Relaxed crystal structures

Co15GeB16 (Cm), relaxed in r2SCAN:
{"group": "Cm", "cell": {"a": 7.736, "b": 11.999, "c": 6.562, "beta": 125.53}, "sites": [["Co", "2a", 0, 0, 0], ["Co", "2a", 0.1137, 0, 0.49], ["Co", "2a", 0.4962, 0, 0.9971], ["Co", "4b", 0.0031, 0.2489, 0.002], ["Co", "4b", 0.1203, 0.2488, 0.4944], ["Co", "4b", 0.1766, 0.378, 0.8478], ["Co", "4b", 0.1794, 0.1275, 0.8535], ["Co", "4b", 0.2953, 0.3779, 0.3616], ["Co", "4b", 0.3048, 0.1221, 0.3575], ["Ge", "2a", 0.619, 0, 0.5058], ["B", "2a", 0.3077, 0, 0.1228], ["B", "2a", 0.4289, 0, 0.6514], ["B", "2a", 0.8175, 0, 0.142], ["B", "2a", 0.9643, 0, 0.6579], ["B", "4b", 0.3201, 0.2521, 0.1459], ["B", "4b", 0.3516, 0.1273, 0.7087], ["B", "4b", 0.3693, 0.3709, 0.7241], ["B", "4b", 0.4453, 0.2484, 0.6413], ["B", "4b", 0.4693, 0.1283, 0.1935], ["B", "4b", 0.4754, 0.3755, 0.2094]]}

Co15B16As (Cm), relaxed in r2SCAN:
{"group": "Cm", "cell": {"a": 7.757, "b": 12.046, "c": 6.561, "beta": 125.39}, "sites": [["Co", "2a", 0, 0, 0], ["Co", "2a", 0.1116, 0, 0.489], ["Co", "2a", 0.4944, 0, 0.9935], ["Co", "4b", 0.0025, 0.2491, 0.0029], ["Co", "4b", 0.1193, 0.2488, 0.4945], ["Co", "4b", 0.1796, 0.1281, 0.8539], ["Co", "4b", 0.1807, 0.3764, 0.8558], ["Co", "4b", 0.2951, 0.3779, 0.3616], ["Co", "4b", 0.3014, 0.1226, 0.3556], ["B", "2a", 0.3064, 0, 0.1203], ["B", "2a", 0.4245, 0, 0.6503], ["B", "2a", 0.8172, 0, 0.1432], ["B", "2a", 0.971, 0, 0.664], ["B", "4b", 0.3205, 0.2519, 0.1478], ["B", "4b", 0.3526, 0.1278, 0.709], ["B", "4b", 0.3705, 0.3701, 0.7265], ["B", "4b", 0.4446, 0.2484, 0.6406], ["B", "4b", 0.4683, 0.128, 0.1927], ["B", "4b", 0.476, 0.3754, 0.2118], ["As", "2a", 0.6174, 0, 0.5099]]}

Co15AgB16 (Cm), relaxed in r2SCAN:
{"group": "Cm", "cell": {"a": 7.807, "b": 12.122, "c": 6.503, "beta": 125.77}, "sites": [["Co", "2a", 0, 0, 0], ["Co", "2a", 0.1202, 0, 0.4973], ["Co", "2a", 0.5001, 0, 0.0092], ["Co", "4b", 0.0009, 0.2492, 0.0037], ["Co", "4b", 0.1229, 0.2523, 0.4987], ["Co", "4b", 0.1795, 0.1281, 0.8554], ["Co", "4b", 0.1817, 0.3738, 0.8699], ["Co", "4b", 0.2968, 0.1249, 0.3527], ["Co", "4b", 0.3039, 0.3758, 0.3583], ["Ag", "2a", 0.624, 0, 0.5128], ["B", "2a", 0.3052, 0, 0.1248], ["B", "2a", 0.4315, 0, 0.658], ["B", "2a", 0.8221, 0, 0.1478], ["B", "2a", 0.9711, 0, 0.6631], ["B", "4b", 0.3228, 0.2511, 0.1507], ["B", "4b", 0.3541, 0.1272, 0.7109], ["B", "4b", 0.3712, 0.3694, 0.7267], ["B", "4b", 0.4467, 0.2477, 0.6434], ["B", "4b", 0.4686, 0.1288, 0.1952], ["B", "4b", 0.4808, 0.3754, 0.2146]]}

Co15SiB16 (Cm), relaxed in r2SCAN:
{"group": "Cm", "cell": {"a": 7.723, "b": 11.983, "c": 6.543, "beta": 126.02}, "sites": [["Co", "2a", 0, 0, 0], ["Co", "2a", 0.1152, 0, 0.4919], ["Co", "2a", 0.4974, 0, 0.9978], ["Co", "4b", 0.0028, 0.2488, 0.0011], ["Co", "4b", 0.1221, 0.2485, 0.4967], ["Co", "4b", 0.1738, 0.3798, 0.8411], ["Co", "4b", 0.1795, 0.1262, 0.8553], ["Co", "4b", 0.2958, 0.3772, 0.3616], ["Co", "4b", 0.3089, 0.1215, 0.362], ["Si", "2a", 0.6196, 0, 0.5032], ["B", "2a", 0.3146, 0, 0.1319], ["B", "2a", 0.4334, 0, 0.6494], ["B", "2a", 0.8183, 0, 0.1419], ["B", "2a", 0.9553, 0, 0.6512], ["B", "4b", 0.3208, 0.2514, 0.1454], ["B", "4b", 0.3517, 0.1266, 0.7103], ["B", "4b", 0.3651, 0.373, 0.7195], ["B", "4b", 0.4464, 0.249, 0.6435], ["B", "4b", 0.4738, 0.1272, 0.2002], ["B", "4b", 0.4751, 0.3753, 0.2084]]}

Co15B16Sb (Cm), relaxed in r2SCAN:
{"group": "Cm", "cell": {"a": 7.806, "b": 12.05, "c": 6.606, "beta": 124.91}, "sites": [["Co", "2a", 0, 0, 0], ["Co", "2a", 0.1099, 0, 0.4867], ["Co", "2a", 0.496, 0, 0.001], ["Co", "4b", 0.0055, 0.2485, 0.0061], ["Co", "4b", 0.1189, 0.2504, 0.4934], ["Co", "4b", 0.1814, 0.1295, 0.8531], ["Co", "4b", 0.1807, 0.3767, 0.8582], ["Co", "4b", 0.2982, 0.3773, 0.3638], ["Co", "4b", 0.3001, 0.123, 0.3555], ["B", "2a", 0.2975, 0, 0.1106], ["B", "2a", 0.4186, 0, 0.6576], ["B", "2a", 0.8182, 0, 0.1441], ["B", "2a", 0.9817, 0, 0.671], ["B", "4b", 0.3203, 0.2526, 0.1484], ["B", "4b", 0.3524, 0.1289, 0.7103], ["B", "4b", 0.3789, 0.3678, 0.734], ["B", "4b", 0.4455, 0.2476, 0.6413], ["B", "4b", 0.4631, 0.1306, 0.1854], ["B", "4b", 0.4757, 0.3755, 0.2125], ["Sb", "2a", 0.6195, 0, 0.5086]]}

Co15GaB16 (Cm), relaxed in r2SCAN:
{"group": "Cm", "cell": {"a": 7.753, "b": 12.006, "c": 6.544, "beta": 125.74}, "sites": [["Co", "2a", 0, 0, 0], ["Co", "2a", 0.1174, 0, 0.495], ["Co", "2a", 0.4988, 0, 0.0049], ["Co", "4b", 0.0032, 0.249, 0.0032], ["Co", "4b", 0.1224, 0.2506, 0.4978], ["Co", "4b", 0.1774, 0.3777, 0.8535], ["Co", "4b", 0.1802, 0.1276, 0.8558], ["Co", "4b", 0.2991, 0.3774, 0.3632], ["Co", "4b", 0.3044, 0.1224, 0.359], ["Ga", "2a", 0.621, 0, 0.5096], ["B", "2a", 0.3094, 0, 0.1278], ["B", "2a", 0.432, 0, 0.6554], ["B", "2a", 0.8201, 0, 0.1456], ["B", "2a", 0.9636, 0, 0.658], ["B", "4b", 0.3218, 0.2517, 0.1485], ["B", "4b", 0.3528, 0.1271, 0.7112], ["B", "4b", 0.3702, 0.371, 0.7255], ["B", "4b", 0.447, 0.2482, 0.6439], ["B", "4b", 0.4707, 0.1284, 0.197], ["B", "4b", 0.4775, 0.3755, 0.212]]}
